Relaxed structures: Pna21 ZnCl2(100) on Immm CsS(011)

2 cells of ZnCl2(100) on 3 of CsS(011), with [01-1] along [31-1]; the film is strained by +2.2% and −4.9% in the plane and +0.8% along its normal. The learned potential PET-MAD placed the film on the substrate, for up to three pairs of terminations. DFT then relaxed up to 6 Å on each side of the interface, with the rest of the substrate held and the rest of the film rigid, and the same atoms of each slab alone.

The interface (48 Cl, 24 Cs, 24 S and 24 Zn atoms), relaxed in r2SCAN+rVV10:
120
Lattice="-7.6976 -5.7597 0 7.6976 -5.7597 0 0 0 53.76" pbc="T T F"
Cs -0.004 -8.969 7.363
Cs -2.57 -3.21 7.363
Cs 2.562 -3.21 7.363
S -5.139 -5.458 7.866
S -0.007 -5.458 7.866
S 5.125 -5.458 7.866
S -5.139 -4.126 9.512
S -0.007 -4.126 9.512
S 5.125 -4.126 9.512
Cs -2.573 -6.41 10.014
Cs 2.559 -6.41 10.014
Cs -0.007 -0.65 10.014
Cs -5.132 -4.29 13.009
Cs 0 -4.29 13.009
Cs 5.132 -4.29 13.009
S -2.566 -6.574 13.529
S 2.566 -6.574 13.529
S 0 -0.815 13.529
S 0 -10.994 15.153
S -2.566 -5.234 15.153
S 2.566 -5.234 15.153
Cs -5.132 -7.518 15.673
Cs 0 -7.518 15.673
Cs 5.132 -7.518 15.673
Cs 0 -11.144 18.664
Cs -2.566 -5.384 18.664
Cs 2.566 -5.384 18.664
S -5.132 -7.668 19.184
S 0 -7.668 19.184
S 5.132 -7.668 19.184
S -5.132 -6.328 20.808
S 0 -6.328 20.808
S 5.132 -6.328 20.808
Cs -2.566 -8.613 21.328
Cs 2.566 -8.613 21.328
Cs 0 -2.853 21.328
Cs -5.134 -6.453 24.333
Cs 5.16 -6.391 24.273
Cs 0.006 -6.593 24.533
S 0.025 -2.911 24.531
S 2.676 -8.806 25.079
S -2.656 -8.88 25.156
S -0.039 -1.605 26.195
S 2.891 -7.393 26.619
S -2.854 -7.482 26.706
Cs -2.211 -4.088 26.675
Cs 2.123 -3.968 26.962
Cs 0.09 -9.482 27.292
Zn 3.699 -7.745 28.777
Cl -0.041 -5.712 28.851
Zn -3.234 -7.905 28.952
Cl 4.335 -5.532 29.045
Cl -3.676 -5.68 29.401
Cl 0.356 -0.274 29.517
Cl -2.033 -2.734 29.804
Cl 2.552 -2.902 30.097
Cl 2.073 -8.532 30.16
Zn -1.631 -4.971 30.211
Cl -1.521 -8.643 30.255
Zn 6.22 -5.222 30.361
Zn 2.309 -2.07 32.193
Zn 2.205 -7.897 32.342
Cl -1.606 -5.629 32.364
Cl 2.205 -5.626 32.381
Cl 5.95 -5.709 32.544
Cl -5.48 -5.586 32.489
Cl 0.333 -2.716 33.133
Zn 0.224 -10.788 33.408
Cl -3.575 -8.553 33.369
Cl 0.283 -8.505 33.364
Zn 0.295 -4.971 33.416
Cl -3.596 -2.819 33.366
Zn -3.591 -7.872 35.52
Zn 4.106 -7.872 35.52
Cl -7.429 -5.676 35.571
Cl 0.269 -5.676 35.571
Cl -3.556 -5.607 35.615
Cl 4.141 -5.607 35.615
Cl -1.655 -8.484 36.531
Cl -1.655 -2.724 36.531
Cl 2.233 -8.572 36.578
Zn -1.62 -4.991 36.621
Zn 6.078 -4.991 36.621
Cl 2.233 -2.812 36.578
Zn 2.232 -7.874 38.73
Zn 2.232 -2.114 38.73
Cl -1.62 -5.688 38.775
Cl 6.078 -5.688 38.775
Cl -5.505 -5.608 38.819
Cl 2.192 -5.608 38.819
Cl 0.297 -8.49 39.739
Cl 0.297 -2.73 39.739
Zn 0.256 -10.755 39.832
Cl -3.578 -8.555 39.783
Zn 0.256 -4.995 39.832
Cl -3.578 -2.795 39.783
Zn -3.639 -7.928 41.956
Zn 4.059 -7.928 41.956
Cl -7.414 -5.685 41.987
Cl 0.284 -5.685 41.987
Cl -3.58 -5.636 42.016
Cl 4.117 -5.637 42.016
Cl -1.643 -8.513 42.886
Cl -1.643 -2.754 42.886
Zn -1.653 -5.022 42.978
Zn 6.045 -5.022 42.978
Cl 2.264 -8.519 43.183
Cl 2.264 -2.759 43.183
Cl -1.406 -5.715 45.139
Cl 6.292 -5.715 45.139
Zn 2.722 -7.948 45.402
Cl -5.158 -5.622 45.437
Cl 2.54 -5.622 45.437
Zn 2.722 -2.188 45.402
Zn 0.521 -10.547 45.577
Zn 0.521 -4.787 45.577
Cl 0.634 -8.48 46.333
Cl 0.634 -2.72 46.333
Cl -3.169 -8.533 46.375
Cl -3.169 -2.774 46.375

The strained slab of Pna21 ZnCl2(100) alone (48 Cl and 24 Zn atoms), relaxed in r2SCAN+rVV10:
72
Lattice="-7.6976 -5.7597 0 7.6976 -5.7597 0 0 0 30.72" pbc="T T F"
Cl -7.014 -5.673 6.663
Cl 0.684 -5.673 6.663
Cl -3.202 -5.615 6.691
Cl 4.496 -5.614 6.691
Zn -3.319 -7.68 7.457
Zn 4.379 -7.68 7.458
Cl -1.303 -8.517 7.609
Zn -1.122 -5.082 7.635
Zn 6.576 -5.082 7.635
Cl -1.302 -2.757 7.609
Cl 2.456 -8.617 7.899
Cl 2.456 -2.857 7.899
Cl -1.583 -5.654 9.852
Cl 6.115 -5.654 9.852
Zn 2.199 -7.915 10.057
Zn 2.199 -2.156 10.057
Cl -5.491 -5.648 10.152
Cl 2.206 -5.648 10.152
Cl -3.558 -8.578 11.048
Cl 0.27 -8.53 11.014
Cl -3.558 -2.818 11.048
Cl 0.27 -2.77 11.014
Zn 0.209 -10.822 11.075
Zn 0.209 -5.062 11.075
Zn -3.589 -7.885 13.202
Zn 4.109 -7.885 13.202
Cl -7.427 -5.689 13.253
Cl 0.271 -5.689 13.253
Cl -3.554 -5.62 13.296
Cl 4.144 -5.62 13.296
Cl -1.653 -8.497 14.212
Cl -1.653 -2.737 14.212
Cl 2.235 -8.585 14.259
Zn -1.617 -5.004 14.303
Zn 6.08 -5.004 14.303
Cl 2.235 -2.825 14.259
Zn 2.235 -7.887 16.412
Zn 2.235 -2.127 16.412
Cl -1.618 -5.701 16.456
Cl 6.08 -5.701 16.456
Cl -5.503 -5.62 16.501
Cl 2.195 -5.621 16.501
Cl 0.299 -8.503 17.421
Cl 0.299 -2.743 17.421
Zn 0.259 -10.768 17.513
Cl -3.575 -8.568 17.464
Zn 0.259 -5.008 17.513
Cl -3.575 -2.808 17.464
Zn -3.637 -7.941 19.638
Zn 4.061 -7.941 19.638
Cl -7.412 -5.698 19.669
Cl 0.286 -5.698 19.669
Cl -3.578 -5.649 19.697
Cl 4.12 -5.649 19.697
Cl -1.641 -8.526 20.568
Cl -1.641 -2.767 20.568
Zn -1.651 -5.035 20.659
Zn 6.047 -5.035 20.659
Cl 2.266 -8.532 20.864
Cl 2.266 -2.772 20.864
Cl -1.403 -5.728 22.821
Cl 6.294 -5.728 22.821
Zn 2.724 -7.961 23.083
Cl -5.155 -5.635 23.119
Cl 2.542 -5.635 23.119
Zn 2.724 -2.201 23.083
Zn 0.524 -10.56 23.259
Zn 0.524 -4.8 23.259
Cl 0.636 -8.493 24.014
Cl 0.636 -2.733 24.014
Cl -3.166 -8.546 24.057
Cl -3.166 -2.786 24.057
